Relaxed structures: F-43m GaAs(110) on R-3c InF3(01-12)

4 cells of GaAs(110) on 3 of InF3(01-12), with [001] along [01-1-1]; the film is strained by +1.7% and −4.6% in the plane and +0.3% along its normal. The learned potential PET-MAD placed the film on the substrate, for up to three pairs of terminations. DFT then relaxed up to 6 Å on each side of the interface, with the rest of the substrate held and the rest of the film rigid, and the same atoms of each slab alone.

The interface (48 As, 90 F, 48 Ga and 30 In atoms), relaxed in r2SCAN+rVV10:
216
Lattice="0 5.7461 0 -15.2481 0 0 0 0 56" pbc="T T F"
F -13.598 5.462 6.851
F -8.516 5.462 6.851
F -3.433 5.462 6.851
F -11.699 3.515 8.023
F -6.616 3.515 8.023
F -1.533 3.515 8.023
F -10.982 0.676 8.112
F -5.899 0.676 8.112
F -0.817 0.676 8.112
In -12.705 5.303 8.575
In -7.622 5.303 8.575
In -2.54 5.303 8.575
In -10.197 2.406 8.823
In -5.114 2.406 8.823
In -0.031 2.406 8.823
F -13.542 1.412 9.23
F -8.46 1.412 9.23
F -3.377 1.412 9.23
F -14.325 4.131 9.302
F -9.242 4.131 9.302
F -4.16 4.131 9.302
F -11.999 5.039 10.542
F -6.916 5.039 10.542
F -1.833 5.039 10.542
F -11.055 2.148 10.666
F -5.972 2.148 10.666
F -0.889 2.148 10.666
F -14.376 0.093 11.901
F -9.293 0.093 11.901
F -4.21 0.093 11.901
F -13.595 2.967 11.905
F -8.513 2.967 11.905
F -3.43 2.967 11.905
In -10.165 1.875 12.506
In -5.083 1.875 12.506
In 0 1.875 12.506
In -12.707 4.748 12.506
In -7.624 4.748 12.506
In -2.541 4.748 12.506
F -11.839 0.795 13.106
F -6.756 0.795 13.106
F -1.673 0.795 13.106
F -11.033 3.668 13.106
F -5.951 3.668 13.106
F -0.868 3.668 13.106
F -14.443 1.563 14.398
F -9.36 1.563 14.398
F -4.277 1.563 14.398
F -13.512 4.436 14.398
F -8.43 4.436 14.398
F -3.347 4.436 14.398
F -11.839 2.33 15.69
F -6.756 2.33 15.69
F -1.673 2.33 15.69
F -11.033 5.204 15.69
F -5.951 5.204 15.69
F -0.868 5.204 15.69
In -10.165 1.25 16.29
In -5.083 1.25 16.29
In 0 1.25 16.29
In -12.707 4.123 16.29
In -7.624 4.123 16.29
In -2.541 4.123 16.29
F -13.575 0.17 16.89
F -8.492 0.17 16.89
F -3.409 0.17 16.89
F -14.38 3.043 16.89
F -9.297 3.043 16.89
F -4.215 3.043 16.89
F -10.971 0.938 18.183
F -5.888 0.938 18.183
F -0.805 0.938 18.183
F -11.901 3.811 18.183
F -6.819 3.811 18.183
F -1.736 3.811 18.183
F -13.575 1.705 19.475
F -8.492 1.705 19.475
F -3.409 1.705 19.475
F -14.38 4.579 19.475
F -9.297 4.579 19.475
F -4.215 4.579 19.475
In -12.699 3.499 20.029
In -2.54 3.499 20.021
In -15.243 0.622 20.098
In -10.155 0.623 20.115
In -5.074 0.617 20.104
In -7.618 3.493 20.069
F -1.682 5.284 20.642
F -11.041 2.419 20.669
F -5.95 2.413 20.66
F -0.908 2.401 20.685
F -11.842 5.286 20.654
F -6.778 5.296 20.65
F -13.586 3.208 21.852
F -3.411 3.223 21.853
F -14.533 0.367 22.023
F -4.389 0.362 22.049
F -8.291 3.096 21.996
F -9.534 0.354 22.099
F -1.668 1.093 23.211
F -0.678 3.985 23.156
F -11.039 3.985 23.323
F -11.835 1.243 23.353
F -5.911 4.15 23.449
F -6.662 1.067 23.608
In -2.407 2.95 23.613
In -12.809 3.011 23.724
In -7.517 2.911 23.909
In -0.041 0.038 23.985
In -10.288 0.046 24.06
In -4.858 0.086 24.097
F -3.017 4.832 24.144
F -13.408 4.918 24.236
F -14.512 1.989 24.285
F -4.155 2.084 24.279
F -8.626 4.586 24.361
F -9.212 1.832 24.637
F -1.764 2.869 25.611
F -12.588 2.896 25.805
F -6.521 2.88 25.778
As -11.396 0.116 26.642
As -0.09 0.237 26.677
As -4.075 0.362 26.729
As -7.636 0.03 26.808
Ga -13.304 1.556 26.977
Ga -2.031 1.618 27.011
Ga -6.015 1.7 27.224
Ga -9.487 1.386 27.292
Ga -11.497 4.541 28.741
Ga -0.08 4.567 28.722
Ga -3.937 4.67 28.74
As -13.417 3.093 28.857
As -9.563 3.15 28.911
As -2.034 3.171 28.859
Ga -7.698 4.688 28.935
As -5.818 3.222 29.027
As -11.529 0.224 30.789
As -0.088 0.24 30.781
As -3.874 0.259 30.823
As -7.718 0.309 30.924
Ga -13.429 1.719 30.873
Ga -9.649 1.731 30.893
Ga -5.773 1.725 30.916
Ga -1.985 1.754 30.857
As -13.427 3.147 32.858
As -9.615 3.147 32.858
As -5.803 3.147 32.858
As -1.991 3.147 32.858
Ga -11.52 4.62 32.859
Ga -7.708 4.62 32.859
Ga -3.896 4.62 32.859
Ga -0.084 4.62 32.859
As -11.521 0.274 34.861
As -7.709 0.274 34.861
As -3.897 0.274 34.861
As -0.085 0.274 34.861
Ga -13.427 1.747 34.861
Ga -9.614 1.747 34.861
Ga -5.802 1.747 34.861
Ga -1.99 1.747 34.861
As -13.427 3.147 36.864
As -9.615 3.147 36.864
As -5.803 3.147 36.864
As -1.991 3.147 36.864
Ga -11.52 4.62 36.864
Ga -7.708 4.62 36.864
Ga -3.896 4.62 36.864
Ga -0.084 4.62 36.864
As -11.521 0.274 38.866
As -7.709 0.274 38.866
As -3.897 0.274 38.866
As -0.085 0.274 38.866
Ga -13.427 1.747 38.867
Ga -9.614 1.747 38.867
Ga -5.802 1.747 38.867
Ga -1.99 1.747 38.867
As -13.427 3.147 40.869
As -9.615 3.147 40.869
As -5.803 3.147 40.869
As -1.991 3.147 40.869
Ga -11.52 4.62 40.869
Ga -7.708 4.62 40.869
Ga -3.896 4.62 40.869
Ga -0.084 4.62 40.869
As -11.521 0.274 42.872
As -7.709 0.274 42.872
As -3.897 0.274 42.872
As -0.085 0.274 42.872
Ga -13.427 1.747 42.872
Ga -9.614 1.747 42.872
Ga -5.802 1.747 42.872
Ga -1.99 1.747 42.872
As -13.427 3.12 44.891
As -9.615 3.12 44.891
As -5.803 3.12 44.891
As -1.991 3.12 44.891
Ga -11.52 4.604 44.853
Ga -7.708 4.604 44.853
Ga -3.896 4.604 44.853
Ga -0.084 4.604 44.853
As -11.524 0.283 46.85
As -7.712 0.283 46.85
As -3.899 0.283 46.85
As -0.087 0.283 46.85
Ga -13.428 1.766 46.968
Ga -9.616 1.766 46.968
Ga -5.804 1.766 46.968
Ga -1.992 1.766 46.968
Ga -11.527 4.211 48.427
Ga -7.715 4.211 48.427
Ga -3.903 4.211 48.427
Ga -0.091 4.211 48.427
As -13.434 2.968 49.126
As -9.622 2.968 49.126
As -5.81 2.968 49.126
As -1.998 2.968 49.126

The strained slab of F-43m GaAs(110) alone (48 As and 48 Ga atoms), relaxed in r2SCAN+rVV10:
96
Lattice="0 5.7461 0 -15.2481 0 0 0 0 35.84" pbc="T T F"
As -11.534 0.116 6.66
As -7.722 0.116 6.659
As -3.91 0.116 6.659
As -0.098 0.116 6.659
Ga -13.439 1.358 7.357
Ga -9.628 1.359 7.357
Ga -5.816 1.358 7.357
Ga -2.004 1.358 7.356
Ga -11.529 4.661 8.817
Ga -7.716 4.661 8.817
Ga -3.904 4.661 8.816
Ga -0.093 4.661 8.817
As -13.436 3.178 8.933
As -9.624 3.178 8.933
As -5.811 3.178 8.933
As -2 3.177 8.933
As -11.528 0.271 10.893
As -7.715 0.271 10.893
As -3.903 0.271 10.893
As -0.091 0.271 10.893
Ga -13.432 1.756 10.931
Ga -9.621 1.756 10.931
Ga -5.809 1.757 10.931
Ga -1.996 1.757 10.931
As -13.433 3.169 12.913
As -9.62 3.169 12.913
As -5.809 3.169 12.913
As -1.997 3.169 12.913
Ga -11.526 4.642 12.913
Ga -7.714 4.642 12.913
Ga -3.902 4.642 12.913
Ga -0.09 4.642 12.913
As -11.527 0.296 14.916
As -7.715 0.296 14.916
As -3.903 0.296 14.916
As -0.09 0.296 14.916
Ga -13.432 1.769 14.916
Ga -9.62 1.769 14.916
Ga -5.808 1.769 14.916
Ga -1.996 1.769 14.916
As -13.433 3.169 16.918
As -9.62 3.169 16.918
As -5.809 3.169 16.918
As -1.997 3.169 16.918
Ga -11.526 4.642 16.918
Ga -7.714 4.642 16.918
Ga -3.902 4.642 16.918
Ga -0.09 4.642 16.918
As -11.527 0.296 18.921
As -7.715 0.296 18.921
As -3.903 0.296 18.921
As -0.09 0.296 18.921
Ga -13.432 1.769 18.921
Ga -9.62 1.769 18.921
Ga -5.808 1.769 18.921
Ga -1.996 1.769 18.921
As -13.433 3.169 20.924
As -9.62 3.169 20.924
As -5.809 3.169 20.924
As -1.997 3.169 20.924
Ga -11.526 4.642 20.924
Ga -7.714 4.642 20.924
Ga -3.902 4.642 20.924
Ga -0.09 4.642 20.924
As -11.527 0.296 22.926
As -7.715 0.296 22.926
As -3.903 0.296 22.926
As -0.09 0.296 22.926
Ga -13.432 1.769 22.926
Ga -9.62 1.769 22.926
Ga -5.808 1.769 22.926
Ga -1.996 1.769 22.926
As -13.433 3.142 24.946
As -9.621 3.142 24.946
As -5.809 3.142 24.946
As -1.997 3.142 24.946
Ga -11.526 4.627 24.908
Ga -7.714 4.627 24.908
Ga -3.902 4.627 24.908
Ga -0.09 4.627 24.908
As -11.529 0.306 26.904
As -7.717 0.306 26.904
As -3.905 0.306 26.904
As -0.093 0.306 26.904
Ga -13.434 1.789 27.023
Ga -9.622 1.789 27.023
Ga -5.81 1.789 27.023
Ga -1.998 1.789 27.023
Ga -11.533 4.233 28.482
Ga -7.721 4.233 28.482
Ga -3.909 4.233 28.482
Ga -0.097 4.233 28.482
As -13.44 2.99 29.181
As -9.628 2.99 29.181
As -5.816 2.99 29.181
As -2.004 2.99 29.181
